Relaxed structures from a DFT study of Al(EtCp) adsorbed on Al-terminated RuAl(100)

They can include metastable forms and reference structures, such as a clean host or a free molecule. Learned potentials proposed many of the starting structures, and made any amorphous part.

A slab (Al49C7H9Ru36), relaxed in rev-vdW-DF2 with the first 48 atoms held:
101
Lattice="10.7907 0 0 -4.1503 9.9606 0 0 0 27.5" pbc="T T F"
Al 0 0 6
Al 4.15 0.83 6
Al 8.3 1.66 6
Al 1.66 2.49 6
Al 5.81 3.32 6
Al -0.83 4.15 6
Al 3.32 4.98 6
Al 7.471 5.81 6
Al 0.83 6.64 6
Al 4.98 7.471 6
Al -1.66 8.3 6
Al 2.49 9.131 6
Ru 2.075 0.415 7.496
Ru 6.225 1.245 7.496
Ru -0.415 2.075 7.496
Ru 3.735 2.905 7.496
Ru 7.886 3.735 7.496
Ru 1.245 4.565 7.496
Ru 5.395 5.395 7.496
Ru -1.245 6.225 7.496
Ru 2.905 7.056 7.496
Ru 7.055 7.886 7.496
Ru 0.415 8.716 7.496
Ru 4.565 9.546 7.496
Al 0 0 8.993
Al 4.15 0.83 8.993
Al 8.3 1.66 8.993
Al 1.66 2.49 8.993
Al 5.81 3.32 8.993
Al -0.83 4.15 8.993
Al 3.32 4.98 8.993
Al 7.471 5.81 8.993
Al 0.83 6.64 8.993
Al 4.98 7.471 8.993
Al -1.66 8.3 8.993
Al 2.49 9.131 8.993
Ru 2.075 0.415 10.489
Ru 6.225 1.245 10.489
Ru -0.415 2.075 10.489
Ru 3.735 2.905 10.489
Ru 7.886 3.735 10.489
Ru 1.245 4.565 10.489
Ru 5.395 5.395 10.489
Ru -1.245 6.225 10.489
Ru 2.905 7.056 10.489
Ru 7.055 7.886 10.489
Ru 0.415 8.716 10.489
Ru 4.565 9.546 10.489
Al 0.013 0.007 11.945
Al 1.659 2.475 11.946
Al 3.321 4.996 11.947
Al 4.967 7.463 11.946
Al 4.16 0.817 11.984
Al 8.301 1.663 11.952
Al 5.813 3.322 11.952
Al -0.832 4.148 11.952
Al 7.469 5.808 11.952
Al 0.821 6.654 11.984
Al -1.644 8.297 11.983
Al 2.474 9.134 11.984
Ru 2.107 0.394 13.511
Ru 6.217 1.233 13.526
Ru -0.409 2.072 13.533
Ru 3.73 2.938 13.497
Ru 7.886 3.736 13.504
Ru 1.251 4.534 13.498
Ru 5.39 5.398 13.531
Ru -1.236 6.237 13.524
Ru 2.873 7.077 13.512
Ru 7.023 7.878 13.495
Ru 4.596 9.552 13.495
Ru 0.417 8.716 14.201
Al 0.024 0.011 14.767
Al 8.297 1.675 14.775
Al 1.659 2.463 14.775
Al 5.826 3.324 14.775
Al -0.845 4.147 14.776
Al 3.322 5.01 14.775
Al 7.473 5.796 14.774
Al 4.955 7.457 14.775
Al 4.115 1.044 14.859
Al 0.866 6.428 14.861
Al -1.867 8.249 14.852
Al 2.701 9.18 14.86
Al 0.415 8.724 16.537
H 1.92 0.533 17.64
H -3.214 8.157 17.695
H 2.663 9.331 18.338
C 4.664 0.025 18.402
H 4.742 1.11 18.353
H 1.641 6.824 18.418
C 1.071 7.751 18.442
C 1.608 9.069 18.397
H -1.049 7.025 18.492
C -0.353 7.861 18.484
C -0.707 9.244 18.473
C -2.088 9.838 18.52
C -3.218 8.813 18.581
H 6.597 9.32 18.606
H 2.006 0.542 19.4
H -3.142 8.179 19.477

A slab (Al49C7H9Ru36), relaxed in rev-vdW-DF2 with the first 48 atoms held:
101
Lattice="10.7907 0 0 -4.1503 9.9606 0 0 0 27.5" pbc="T T F"
Al 0 0 6
Al 4.15 0.83 6
Al 8.3 1.66 6
Al 1.66 2.49 6
Al 5.81 3.32 6
Al -0.83 4.15 6
Al 3.32 4.98 6
Al 7.471 5.81 6
Al 0.83 6.64 6
Al 4.98 7.471 6
Al -1.66 8.3 6
Al 2.49 9.131 6
Ru 2.075 0.415 7.496
Ru 6.225 1.245 7.496
Ru -0.415 2.075 7.496
Ru 3.735 2.905 7.496
Ru 7.886 3.735 7.496
Ru 1.245 4.565 7.496
Ru 5.395 5.395 7.496
Ru -1.245 6.225 7.496
Ru 2.905 7.056 7.496
Ru 7.055 7.886 7.496
Ru 0.415 8.716 7.496
Ru 4.565 9.546 7.496
Al 0 0 8.993
Al 4.15 0.83 8.993
Al 8.3 1.66 8.993
Al 1.66 2.49 8.993
Al 5.81 3.32 8.993
Al -0.83 4.15 8.993
Al 3.32 4.98 8.993
Al 7.471 5.81 8.993
Al 0.83 6.64 8.993
Al 4.98 7.471 8.993
Al -1.66 8.3 8.993
Al 2.49 9.131 8.993
Ru 2.075 0.415 10.489
Ru 6.225 1.245 10.489
Ru -0.415 2.075 10.489
Ru 3.735 2.905 10.489
Ru 7.886 3.735 10.489
Ru 1.245 4.565 10.489
Ru 5.395 5.395 10.489
Ru -1.245 6.225 10.489
Ru 2.905 7.056 10.489
Ru 7.055 7.886 10.489
Ru 0.415 8.716 10.489
Ru 4.565 9.546 10.489
Al 8.314 1.667 11.946
Al -0.831 4.135 11.946
Al 0.831 6.656 11.946
Al 2.476 9.124 11.947
Al 4.134 0.834 11.984
Al 1.669 2.477 11.983
Al 5.812 3.323 11.952
Al 3.322 4.983 11.951
Al 7.468 5.809 11.952
Al 4.979 7.468 11.952
Al -1.67 8.314 11.985
Al -4.135 9.957 11.984
Ru 6.257 1.252 13.496
Ru -0.384 2.053 13.51
Ru 3.727 2.893 13.526
Ru 7.892 3.732 13.532
Ru 1.239 4.598 13.496
Ru 5.396 5.396 13.504
Ru -1.24 6.193 13.496
Ru 2.899 7.06 13.531
Ru 7.063 7.898 13.526
Ru 0.382 8.737 13.512
Ru 4.532 9.539 13.498
Ru 2.074 0.413 14.201
Al 8.326 1.673 14.776
Al 5.81 3.335 14.772
Al -0.83 4.121 14.775
Al 3.335 4.986 14.767
Al 7.456 5.807 14.775
Al 0.831 6.669 14.776
Al 4.983 7.456 14.776
Al 2.462 9.118 14.775
Al 4.361 0.878 14.859
Al 1.622 2.701 14.853
Al -1.625 8.086 14.861
Al 6.43 9.912 14.86
Al 2.072 0.419 16.537
H 2.352 4.096 17.639
H 4.389 2.593 17.652
C 0.92 0.058 18.421
C 3.225 0.059 18.439
H 0.728 2.291 18.431
H -2.079 8.091 18.379
C -2.079 9.178 18.42
H 0.109 9.681 18.415
H 6.525 9.689 18.384
C 1.371 1.414 18.451
C 2.798 1.423 18.476
C 3.703 2.624 18.519
C 2.975 3.965 18.539
H 3.697 4.795 18.562
H 4.347 2.536 19.412
H 2.323 4.059 19.42

A slab (Al49C7H9Ru36), relaxed in rev-vdW-DF2 with the first 48 atoms held:
101
Lattice="10.7907 0 0 -4.1503 9.9606 0 0 0 27.5" pbc="T T F"
Al 0 0 6
Al 4.15 0.83 6
Al 8.3 1.66 6
Al 1.66 2.49 6
Al 5.81 3.32 6
Al -0.83 4.15 6
Al 3.32 4.98 6
Al 7.471 5.81 6
Al 0.83 6.64 6
Al 4.98 7.471 6
Al -1.66 8.3 6
Al 2.49 9.131 6
Ru 2.075 0.415 7.496
Ru 6.225 1.245 7.496
Ru -0.415 2.075 7.496
Ru 3.735 2.905 7.496
Ru 7.886 3.735 7.496
Ru 1.245 4.565 7.496
Ru 5.395 5.395 7.496
Ru -1.245 6.225 7.496
Ru 2.905 7.056 7.496
Ru 7.055 7.886 7.496
Ru 0.415 8.716 7.496
Ru 4.565 9.546 7.496
Al 0 0 8.993
Al 4.15 0.83 8.993
Al 8.3 1.66 8.993
Al 1.66 2.49 8.993
Al 5.81 3.32 8.993
Al -0.83 4.15 8.993
Al 3.32 4.98 8.993
Al 7.471 5.81 8.993
Al 0.83 6.64 8.993
Al 4.98 7.471 8.993
Al -1.66 8.3 8.993
Al 2.49 9.131 8.993
Ru 2.075 0.415 10.489
Ru 6.225 1.245 10.489
Ru -0.415 2.075 10.489
Ru 3.735 2.905 10.489
Ru 7.886 3.735 10.489
Ru 1.245 4.565 10.489
Ru 5.395 5.395 10.489
Ru -1.245 6.225 10.489
Ru 2.905 7.056 10.489
Ru 7.055 7.886 10.489
Ru 0.415 8.716 10.489
Ru 4.565 9.546 10.489
Al 1.674 2.498 11.946
Al 3.319 4.965 11.947
Al 4.981 7.486 11.946
Al 6.627 9.954 11.945
Al 4.167 0.827 11.984
Al 8.285 1.664 11.983
Al 5.819 3.307 11.984
Al -0.829 4.153 11.952
Al 7.472 5.813 11.952
Al 0.828 6.639 11.952
Al -1.661 8.298 11.952
Al 2.481 9.144 11.984
Ru 2.044 0.408 13.495
Ru -0.383 2.083 13.496
Ru 3.767 2.884 13.512
Ru 7.876 3.724 13.524
Ru 1.25 4.563 13.531
Ru 5.389 5.427 13.497
Ru -1.246 6.225 13.504
Ru 2.911 7.023 13.497
Ru 7.05 7.889 13.533
Ru 0.423 8.728 13.526
Ru 4.533 9.567 13.512
Ru 6.223 1.246 14.2
Al 1.685 2.504 14.775
Al -0.832 4.164 14.774
Al 3.318 4.951 14.775
Al 7.485 5.814 14.776
Al 0.814 6.637 14.775
Al 4.981 7.498 14.774
Al -1.657 8.286 14.775
Al 6.616 9.949 14.767
Al 3.938 0.781 14.859
Al 8.507 1.712 14.852
Al 5.775 3.533 14.86
Al 2.525 8.918 14.86
Al 6.22 1.242 16.536
H 9.859 1.665 17.682
H 4.63 9.33 17.658
H 3.943 0.75 18.336
C 6.061 0.003 18.41
C 5.007 0.966 18.396
C 5.601 2.26 18.432
H 5.072 3.21 18.401
H 1.786 8.883 18.367
C 8.668 0.041 18.53
C 7.312 0.692 18.478
C 7.018 2.089 18.479
H 7.751 2.893 18.481
H 0.003 0.472 18.603
C 9.84 1.018 18.576
H 4.547 9.346 19.418
H 9.793 1.665 19.465

A slab (Al49C7H9Ru36), relaxed in rev-vdW-DF2 with the first 48 atoms held:
101
Lattice="10.7907 0 0 -4.1503 9.9606 0 0 0 27.5" pbc="T T F"
Al 0 0 6
Al 4.15 0.83 6
Al 8.3 1.66 6
Al 1.66 2.49 6
Al 5.81 3.32 6
Al -0.83 4.15 6
Al 3.32 4.98 6
Al 7.471 5.81 6
Al 0.83 6.64 6
Al 4.98 7.471 6
Al -1.66 8.3 6
Al 2.49 9.131 6
Ru 2.075 0.415 7.496
Ru 6.225 1.245 7.496
Ru -0.415 2.075 7.496
Ru 3.735 2.905 7.496
Ru 7.886 3.735 7.496
Ru 1.245 4.565 7.496
Ru 5.395 5.395 7.496
Ru -1.245 6.225 7.496
Ru 2.905 7.056 7.496
Ru 7.055 7.886 7.496
Ru 0.415 8.716 7.496
Ru 4.565 9.546 7.496
Al 0 0 8.993
Al 4.15 0.83 8.993
Al 8.3 1.66 8.993
Al 1.66 2.49 8.993
Al 5.81 3.32 8.993
Al -0.83 4.15 8.993
Al 3.32 4.98 8.993
Al 7.471 5.81 8.993
Al 0.83 6.64 8.993
Al 4.98 7.471 8.993
Al -1.66 8.3 8.993
Al 2.49 9.131 8.993
Ru 2.075 0.415 10.489
Ru 6.225 1.245 10.489
Ru -0.415 2.075 10.489
Ru 3.735 2.905 10.489
Ru 7.886 3.735 10.489
Ru 1.245 4.565 10.489
Ru 5.395 5.395 10.489
Ru -1.245 6.225 10.489
Ru 2.905 7.056 10.489
Ru 7.055 7.886 10.489
Ru 0.415 8.716 10.489
Ru 4.565 9.546 10.489
Al 0.014 0.006 11.946
Al 1.66 2.475 11.946
Al 3.321 4.995 11.946
Al 4.967 7.464 11.946
Al 4.16 0.817 11.983
Al 8.302 1.663 11.951
Al 5.812 3.322 11.951
Al -0.832 4.149 11.952
Al 7.469 5.808 11.952
Al 0.82 6.654 11.984
Al -1.645 8.297 11.984
Al 2.474 9.134 11.984
Ru 2.107 0.393 13.511
Ru 6.217 1.233 13.525
Ru -0.408 2.071 13.532
Ru 3.729 2.938 13.497
Ru 7.886 3.735 13.504
Ru 1.25 4.532 13.496
Ru 5.39 5.4 13.531
Ru -1.237 6.238 13.526
Ru 2.872 7.076 13.511
Ru 7.023 7.879 13.499
Ru 4.598 9.552 13.495
Ru 0.415 8.713 14.202
Al 0.026 0.013 14.776
Al 8.3 1.675 14.772
Al 1.661 2.461 14.775
Al 5.825 3.326 14.767
Al -0.845 4.147 14.775
Al 3.321 5.008 14.776
Al 7.473 5.795 14.776
Al 4.953 7.458 14.775
Al 4.113 1.04 14.854
Al 0.865 6.426 14.86
Al -1.87 8.251 14.861
Al 2.701 9.178 14.857
Al 0.42 8.714 16.538
H 4.962 2.39 17.631
H 6.972 0.845 17.663
H 0.403 6.401 18.354
C 0.425 7.487 18.409
H 2.622 7.946 18.377
H -1.751 8.042 18.406
C -0.708 8.35 18.433
C 1.595 8.305 18.422
H 3.295 0.626 18.471
C 6.279 0.896 18.525
C 5.584 2.255 18.533
H 6.324 3.067 18.548
C -0.23 9.696 18.471
C 1.197 9.677 18.478
H 6.913 0.798 19.423
H 4.933 2.372 19.413

A slab (Al49C7H9Ru36), relaxed in rev-vdW-DF2 with the first 48 atoms held:
101
Lattice="10.7907 0 0 -4.1503 9.9606 0 0 0 27.5" pbc="T T F"
Al 0 0 6
Al 4.15 0.83 6
Al 8.3 1.66 6
Al 1.66 2.49 6
Al 5.81 3.32 6
Al -0.83 4.15 6
Al 3.32 4.98 6
Al 7.471 5.81 6
Al 0.83 6.64 6
Al 4.98 7.471 6
Al -1.66 8.3 6
Al 2.49 9.131 6
Ru 2.075 0.415 7.496
Ru 6.225 1.245 7.496
Ru -0.415 2.075 7.496
Ru 3.735 2.905 7.496
Ru 7.886 3.735 7.496
Ru 1.245 4.565 7.496
Ru 5.395 5.395 7.496
Ru -1.245 6.225 7.496
Ru 2.905 7.056 7.496
Ru 7.055 7.886 7.496
Ru 0.415 8.716 7.496
Ru 4.565 9.546 7.496
Al 0 0 8.993
Al 4.15 0.83 8.993
Al 8.3 1.66 8.993
Al 1.66 2.49 8.993
Al 5.81 3.32 8.993
Al -0.83 4.15 8.993
Al 3.32 4.98 8.993
Al 7.471 5.81 8.993
Al 0.83 6.64 8.993
Al 4.98 7.471 8.993
Al -1.66 8.3 8.993
Al 2.49 9.131 8.993
Ru 2.075 0.415 10.489
Ru 6.225 1.245 10.489
Ru -0.415 2.075 10.489
Ru 3.735 2.905 10.489
Ru 7.886 3.735 10.489
Ru 1.245 4.565 10.489
Ru 5.395 5.395 10.489
Ru -1.245 6.225 10.489
Ru 2.905 7.056 10.489
Ru 7.055 7.886 10.489
Ru 0.415 8.716 10.489
Ru 4.565 9.546 10.489
Al 0.014 0.006 11.946
Al 1.66 2.474 11.946
Al 3.322 4.995 11.946
Al 4.967 7.463 11.946
Al 4.16 0.817 11.983
Al 8.302 1.663 11.952
Al 5.812 3.322 11.951
Al -0.832 4.148 11.952
Al 7.47 5.808 11.952
Al 0.821 6.654 11.984
Al -1.645 8.297 11.985
Al 2.474 9.134 11.984
Ru 2.107 0.392 13.511
Ru 6.218 1.233 13.526
Ru -0.408 2.071 13.533
Ru 3.73 2.937 13.497
Ru 7.886 3.735 13.504
Ru 1.251 4.532 13.494
Ru 5.39 5.4 13.53
Ru -1.237 6.237 13.526
Ru 2.873 7.076 13.511
Ru 7.024 7.878 13.499
Ru 4.598 9.552 13.495
Ru 0.416 8.712 14.2
Al 0.026 0.012 14.776
Al 8.3 1.674 14.773
Al 1.661 2.461 14.775
Al 5.825 3.326 14.768
Al -0.844 4.147 14.775
Al 3.322 5.008 14.775
Al 7.473 5.795 14.776
Al 4.953 7.457 14.775
Al 4.113 1.038 14.855
Al 0.866 6.425 14.857
Al -1.869 8.251 14.862
Al 2.702 9.179 14.857
Al 0.431 8.704 16.536
H 6.685 1.131 17.669
H 4.477 2.377 17.674
H 0.801 6.373 18.304
H 2.765 8.231 18.321
C 0.661 7.45 18.379
H -1.572 7.673 18.425
C -0.587 8.133 18.443
C 1.697 8.432 18.388
H 3.086 0.362 18.528
C 6.001 1.07 18.537
C -0.314 9.535 18.501
C 1.101 9.728 18.48
C 5.116 2.314 18.571
H 5.733 3.223 18.598
H 6.65 1.053 19.43
H 4.462 2.321 19.456

A slab (Al49C7H9Ru36), relaxed in rev-vdW-DF2 with the first 48 atoms held:
101
Lattice="10.7907 0 0 -4.1503 9.9606 0 0 0 27.5" pbc="T T F"
Al 0 0 6
Al 4.15 0.83 6
Al 8.3 1.66 6
Al 1.66 2.49 6
Al 5.81 3.32 6
Al -0.83 4.15 6
Al 3.32 4.98 6
Al 7.471 5.81 6
Al 0.83 6.64 6
Al 4.98 7.471 6
Al -1.66 8.3 6
Al 2.49 9.131 6
Ru 2.075 0.415 7.496
Ru 6.225 1.245 7.496
Ru -0.415 2.075 7.496
Ru 3.735 2.905 7.496
Ru 7.886 3.735 7.496
Ru 1.245 4.565 7.496
Ru 5.395 5.395 7.496
Ru -1.245 6.225 7.496
Ru 2.905 7.056 7.496
Ru 7.055 7.886 7.496
Ru 0.415 8.716 7.496
Ru 4.565 9.546 7.496
Al 0 0 8.993
Al 4.15 0.83 8.993
Al 8.3 1.66 8.993
Al 1.66 2.49 8.993
Al 5.81 3.32 8.993
Al -0.83 4.15 8.993
Al 3.32 4.98 8.993
Al 7.471 5.81 8.993
Al 0.83 6.64 8.993
Al 4.98 7.471 8.993
Al -1.66 8.3 8.993
Al 2.49 9.131 8.993
Ru 2.075 0.415 10.489
Ru 6.225 1.245 10.489
Ru -0.415 2.075 10.489
Ru 3.735 2.905 10.489
Ru 7.886 3.735 10.489
Ru 1.245 4.565 10.489
Ru 5.395 5.395 10.489
Ru -1.245 6.225 10.489
Ru 2.905 7.056 10.489
Ru 7.055 7.886 10.489
Ru 0.415 8.716 10.489
Ru 4.565 9.546 10.489
Al 8.287 1.653 11.946
Al -0.816 4.157 11.946
Al 0.829 6.625 11.946
Al 2.491 9.146 11.946
Al 4.141 0.843 11.984
Al 1.676 2.486 11.985
Al 5.795 3.324 11.983
Al 3.33 4.967 11.984
Al 7.472 5.813 11.951
Al 4.982 7.473 11.952
Al -1.662 8.299 11.952
Al 6.64 9.958 11.952
Ru 2.083 0.427 13.526
Ru 6.193 1.265 13.51
Ru -0.447 2.067 13.496
Ru 7.918 3.742 13.495
Ru 1.277 4.543 13.512
Ru 5.388 5.384 13.526
Ru -1.238 6.222 13.53
Ru 2.899 7.088 13.496
Ru 7.055 7.886 13.504
Ru 0.421 8.683 13.499
Ru 4.559 9.55 13.532
Ru 3.733 2.904 14.199
Al 8.274 1.65 14.775
Al -0.804 4.162 14.775
Al 7.471 5.826 14.767
Al 0.829 6.61 14.775
Al 4.994 7.476 14.773
Al -1.675 8.297 14.776
Al 2.492 9.16 14.776
Al 6.643 9.946 14.776
Al 4.186 0.617 14.861
Al 1.449 2.441 14.86
Al 6.019 3.366 14.852
Al 3.284 5.193 14.858
Al 3.735 2.909 16.535
H 5.155 5.761 17.626
H 7.173 4.23 17.652
H 3.659 0.646 18.411
C 3.686 1.733 18.436
H 1.515 2.3 18.362
C 2.558 2.603 18.409
C 3.045 3.945 18.415
H 2.432 4.844 18.373
H 5.884 2.171 18.462
C 4.862 2.544 18.467
C 4.473 3.917 18.468
C 6.863 4.803 18.542
C 5.371 5.123 18.504
H 7.455 5.73 18.557
H 7.129 4.216 19.434
H 5.098 5.727 19.387

A slab (Al49C7H9Ru36), relaxed in rev-vdW-DF2 with the first 48 atoms held:
101
Lattice="10.7907 0 0 -4.1503 9.9606 0 0 0 27.5" pbc="T T F"
Al 0 0 6
Al 4.15 0.83 6
Al 8.3 1.66 6
Al 1.66 2.49 6
Al 5.81 3.32 6
Al -0.83 4.15 6
Al 3.32 4.98 6
Al 7.471 5.81 6
Al 0.83 6.64 6
Al 4.98 7.471 6
Al -1.66 8.3 6
Al 2.49 9.131 6
Ru 2.075 0.415 7.496
Ru 6.225 1.245 7.496
Ru -0.415 2.075 7.496
Ru 3.735 2.905 7.496
Ru 7.886 3.735 7.496
Ru 1.245 4.565 7.496
Ru 5.395 5.395 7.496
Ru -1.245 6.225 7.496
Ru 2.905 7.056 7.496
Ru 7.055 7.886 7.496
Ru 0.415 8.716 7.496
Ru 4.565 9.546 7.496
Al 0 0 8.993
Al 4.15 0.83 8.993
Al 8.3 1.66 8.993
Al 1.66 2.49 8.993
Al 5.81 3.32 8.993
Al -0.83 4.15 8.993
Al 3.32 4.98 8.993
Al 7.471 5.81 8.993
Al 0.83 6.64 8.993
Al 4.98 7.471 8.993
Al -1.66 8.3 8.993
Al 2.49 9.131 8.993
Ru 2.075 0.415 10.489
Ru 6.225 1.245 10.489
Ru -0.415 2.075 10.489
Ru 3.735 2.905 10.489
Ru 7.886 3.735 10.489
Ru 1.245 4.565 10.489
Ru 5.395 5.395 10.489
Ru -1.245 6.225 10.489
Ru 2.905 7.056 10.489
Ru 7.055 7.886 10.489
Ru 0.415 8.716 10.489
Ru 4.565 9.546 10.489
Al 0.014 0.006 11.946
Al 1.659 2.475 11.946
Al 3.321 4.995 11.946
Al 4.967 7.464 11.946
Al 4.16 0.817 11.984
Al 8.301 1.663 11.952
Al 5.812 3.322 11.952
Al -0.832 4.148 11.951
Al 7.469 5.808 11.951
Al 0.821 6.654 11.984
Al -1.644 8.297 11.983
Al 2.474 9.134 11.984
Ru 2.108 0.395 13.511
Ru 6.217 1.233 13.526
Ru -0.409 2.07 13.532
Ru 3.729 2.938 13.499
Ru 7.886 3.735 13.504
Ru 1.251 4.533 13.496
Ru 5.389 5.399 13.531
Ru -1.237 6.237 13.526
Ru 2.873 7.078 13.511
Ru 7.023 7.878 13.496
Ru 4.598 9.553 13.496
Ru 0.417 8.717 14.201
Al 0.027 0.011 14.775
Al 8.298 1.675 14.775
Al 1.658 2.461 14.776
Al 5.825 3.324 14.776
Al -0.844 4.145 14.772
Al 3.321 5.011 14.775
Al 7.471 5.795 14.767
Al 4.955 7.459 14.776
Al 4.115 1.043 14.861
Al 0.867 6.428 14.858
Al -1.868 8.255 14.854
Al 2.702 9.181 14.859
Al 0.419 8.713 16.536
H -2.859 7.077 17.634
H -0.707 5.736 17.656
H 4.438 1.023 18.404
H 1.905 6.919 18.378
C 1.21 7.756 18.421
C 1.567 9.138 18.408
H 2.578 9.538 18.355
C 0.363 9.899 18.431
H 7.779 5.563 18.55
C -0.994 6.364 18.52
C -2.51 6.542 18.534
C -0.214 7.65 18.475
C -0.732 8.98 18.469
H -1.784 9.255 18.465
H -0.678 5.802 19.416
H -2.844 7.109 19.416
